Relaxed structures: R-3m PdCoO2(0001) on Fm-3m CaF2(111)

7 cells of PdCoO2(0001) on 4 of CaF2(111), with [5-4-10] along [10-1]; the film is strained by +3.0% and +3.0% in the plane and −0.9% along its normal. The learned potential PET-MAD placed the film on the substrate, for up to three pairs of terminations. DFT then relaxed up to 6 Å on each side of the interface, with the rest of the substrate held and the rest of the film rigid, and the same atoms of each slab alone.

The strained slab of R-3m PdCoO2(0001) alone (14 Co, 28 O and 14 Pd atoms), relaxed in r2SCAN+rVV10:
56
Lattice="7.6747 0 0 -3.8374 6.6465 0 0 0 23.04" pbc="T T F"
Pd 5.633 0.349 6.712
Pd 0.693 1.292 6.709
Pd 3.44 2.251 6.713
Pd -1.496 3.197 6.713
Pd 1.251 4.156 6.709
Pd 3.986 5.099 6.712
Pd -0.946 6.047 6.713
O 5.626 0.343 8.737
O 0.692 1.292 8.737
O 3.433 2.242 8.737
O -1.5 3.191 8.736
O 1.241 4.142 8.737
O 3.981 5.091 8.737
O -0.953 6.04 8.736
Co 7.27 0.027 9.665
Co 2.337 0.976 9.664
Co 5.077 1.926 9.663
Co 0.144 2.875 9.664
Co 2.885 3.825 9.664
Co -2.049 4.774 9.664
Co 0.692 5.724 9.664
O 3.981 0.66 10.594
O 6.722 1.61 10.594
O 1.789 2.558 10.594
O 4.53 3.507 10.594
O -0.404 4.457 10.594
O 2.336 5.407 10.594
O -2.596 6.356 10.594
Pd 3.981 0.662 12.589
Pd 6.722 1.611 12.589
Pd 1.788 2.561 12.589
Pd 4.529 3.511 12.589
Pd -0.405 4.46 12.589
Pd 2.336 5.41 12.589
Pd -2.597 6.359 12.589
O 3.979 0.666 14.557
O 6.72 1.615 14.557
O 1.787 2.565 14.557
O 4.527 3.514 14.557
O -0.406 4.464 14.557
O 2.335 5.413 14.557
O -2.599 6.363 14.557
Co 5.623 0.349 15.508
Co 0.689 1.299 15.508
Co 3.43 2.248 15.508
Co -1.504 3.198 15.508
Co 1.237 4.147 15.508
Co 3.978 5.097 15.508
Co -0.955 6.046 15.508
O 7.269 0.033 16.343
O 2.335 0.983 16.343
O 5.076 1.932 16.343
O 0.142 2.881 16.343
O 2.883 3.831 16.343
O -2.051 4.78 16.343
O 0.69 5.73 16.343

The interface (24 Ca, 14 Co, 48 F, 28 O and 14 Pd atoms), relaxed in r2SCAN+rVV10:
128
Lattice="7.6747 0 0 -3.8374 6.6465 0 0 0 43.2" pbc="T T F"
F 0.004 0.002 7.009
F 3.842 0.002 7.009
F -1.914 3.325 7.009
F 1.923 3.325 7.009
Ca 1.921 1.106 7.818
Ca 5.758 1.106 7.818
Ca 0.002 4.429 7.818
Ca 3.839 4.429 7.818
F 0.004 2.216 8.608
F 3.842 2.216 8.608
F -1.914 5.539 8.608
F 1.923 5.539 8.608
F 1.919 1.107 10.151
F 5.756 1.107 10.151
F 0 4.431 10.151
F 3.838 4.431 10.151
Ca -0.004 2.215 10.935
Ca 3.834 2.215 10.935
Ca -1.922 5.538 10.935
Ca 1.915 5.538 10.935
F 1.919 3.322 11.723
F 5.756 3.322 11.723
F 0 6.645 11.723
F 3.838 6.645 11.723
F 0 2.216 13.294
F 3.837 2.216 13.294
F -1.919 5.539 13.294
F 1.919 5.539 13.294
Ca 0 0 14.078
Ca 3.837 0 14.078
Ca -1.919 3.323 14.078
Ca 1.919 3.323 14.078
F 1.919 1.108 14.861
F 5.756 1.108 14.861
F 0 4.431 14.861
F 3.837 4.431 14.861
F 0 0 16.428
F 3.837 0 16.428
F -1.919 3.323 16.428
F 1.919 3.323 16.428
Ca 1.919 1.108 17.211
Ca 5.756 1.108 17.211
Ca 0 4.431 17.211
Ca 3.837 4.431 17.211
F 0 2.216 17.994
F 3.837 2.216 17.994
F -1.919 5.539 17.994
F 1.919 5.539 17.994
F 1.92 1.109 19.558
F 5.754 1.109 19.557
F 0 4.432 19.555
F 3.837 4.431 19.558
Ca 0 2.218 20.334
Ca 3.837 2.217 20.342
Ca -1.919 5.537 20.336
Ca 1.916 5.539 20.337
F -0.002 0.002 21.116
F -1.916 3.323 21.126
F 1.915 3.327 21.125
F -0.003 6.644 21.125
F 0.004 2.213 22.663
F 3.835 2.217 22.664
F -1.929 5.54 22.663
F 1.92 5.544 22.667
Ca 0.003 0.007 23.429
Ca -1.912 3.32 23.461
Ca 1.909 3.325 23.457
Ca -0.008 6.645 23.454
F 1.93 1.106 24.196
F 5.76 1.121 24.187
F -0.011 4.434 24.188
F 3.826 4.422 24.185
O 3.546 2.111 26.542
O -1.401 3.06 26.518
O 1.371 4 26.535
O -0.842 5.917 26.533
O 5.738 0.194 26.579
O 0.785 1.153 26.562
O 4.094 4.969 26.594
Co 4.089 0.526 27.41
Co -0.849 1.478 27.406
Co 1.9 2.423 27.407
Co 4.641 3.373 27.408
Co -0.292 4.324 27.389
Co 2.448 5.268 27.417
Co -2.483 6.229 27.413
O 0.248 2.745 28.341
O -1.924 4.64 28.346
O 0.799 5.581 28.348
O 2.45 0.842 28.353
O 5.184 1.8 28.351
O 2.992 3.68 28.356
O 3.542 6.546 28.362
Pd 2.448 0.841 30.327
Pd 5.186 1.797 30.326
Pd 0.25 2.742 30.32
Pd 2.993 3.686 30.328
Pd -1.932 4.641 30.323
Pd 0.802 5.585 30.324
Pd 3.542 6.542 30.33
O 2.446 0.841 32.321
O 5.187 1.791 32.321
O 0.253 2.74 32.321
O 2.994 3.69 32.321
O -1.939 4.639 32.321
O 0.802 5.589 32.321
O 3.543 6.538 32.321
Co 5.735 0.208 33.243
Co 0.801 1.157 33.243
Co 3.542 2.107 33.243
Co -1.392 3.057 33.243
Co 1.349 4.006 33.243
Co 4.09 4.955 33.243
Co -0.843 5.905 33.243
O 4.09 0.526 34.152
O -0.844 1.475 34.152
O 1.897 2.425 34.152
O 4.638 3.374 34.152
O -0.296 4.324 34.152
O 2.445 5.273 34.152
O -2.489 6.223 34.152
Pd 4.087 0.54 36.196
Pd -0.847 1.49 36.196
Pd 1.894 2.439 36.196
Pd 4.635 3.389 36.196
Pd -0.299 4.338 36.196
Pd 2.442 5.288 36.196
Pd -2.492 6.237 36.196

The strained slab of R-3m PdCoO2(0001) alone (14 Co, 28 O and 14 Pd atoms), relaxed in r2SCAN+rVV10:
56
Lattice="7.6747 0 0 -3.8374 6.6465 0 0 0 23.04" pbc="T T F"
O 5.734 0.211 6.695
O 0.8 1.161 6.695
O 3.541 2.11 6.696
O -1.393 3.06 6.695
O 1.348 4.01 6.695
O 4.089 4.959 6.695
O -0.844 5.908 6.695
Co 4.089 0.528 7.546
Co -0.844 1.478 7.546
Co 1.897 2.427 7.546
Co 4.638 3.377 7.546
Co -0.296 4.326 7.546
Co 2.445 5.275 7.546
Co -2.489 6.225 7.546
O 2.445 0.844 8.491
O 5.186 1.794 8.491
O 0.252 2.743 8.491
O 2.993 3.693 8.491
O -1.941 4.642 8.491
O 0.8 5.592 8.491
O 3.541 6.541 8.491
Pd 2.446 0.843 10.465
Pd 5.187 1.792 10.465
Pd 0.253 2.742 10.465
Pd 2.994 3.692 10.465
Pd -1.94 4.641 10.465
Pd 0.801 5.591 10.465
Pd 3.542 6.54 10.465
O 2.446 0.841 12.461
O 5.187 1.791 12.461
O 0.253 2.74 12.461
O 2.994 3.69 12.461
O -1.939 4.639 12.461
O 0.802 5.589 12.461
O 3.543 6.538 12.461
Co 5.735 0.208 13.384
Co 0.801 1.157 13.384
Co 3.542 2.107 13.384
Co -1.392 3.057 13.384
Co 1.349 4.006 13.384
Co 4.09 4.955 13.384
Co -0.843 5.905 13.384
O 4.09 0.526 14.293
O -0.844 1.475 14.293
O 1.897 2.425 14.293
O 4.638 3.374 14.293
O -0.296 4.324 14.293
O 2.445 5.273 14.293
O -2.489 6.223 14.293
Pd 4.087 0.54 16.337
Pd -0.847 1.49 16.337
Pd 1.894 2.439 16.337
Pd 4.635 3.389 16.337
Pd -0.299 4.338 16.337
Pd 2.442 5.288 16.337
Pd -2.492 6.237 16.337
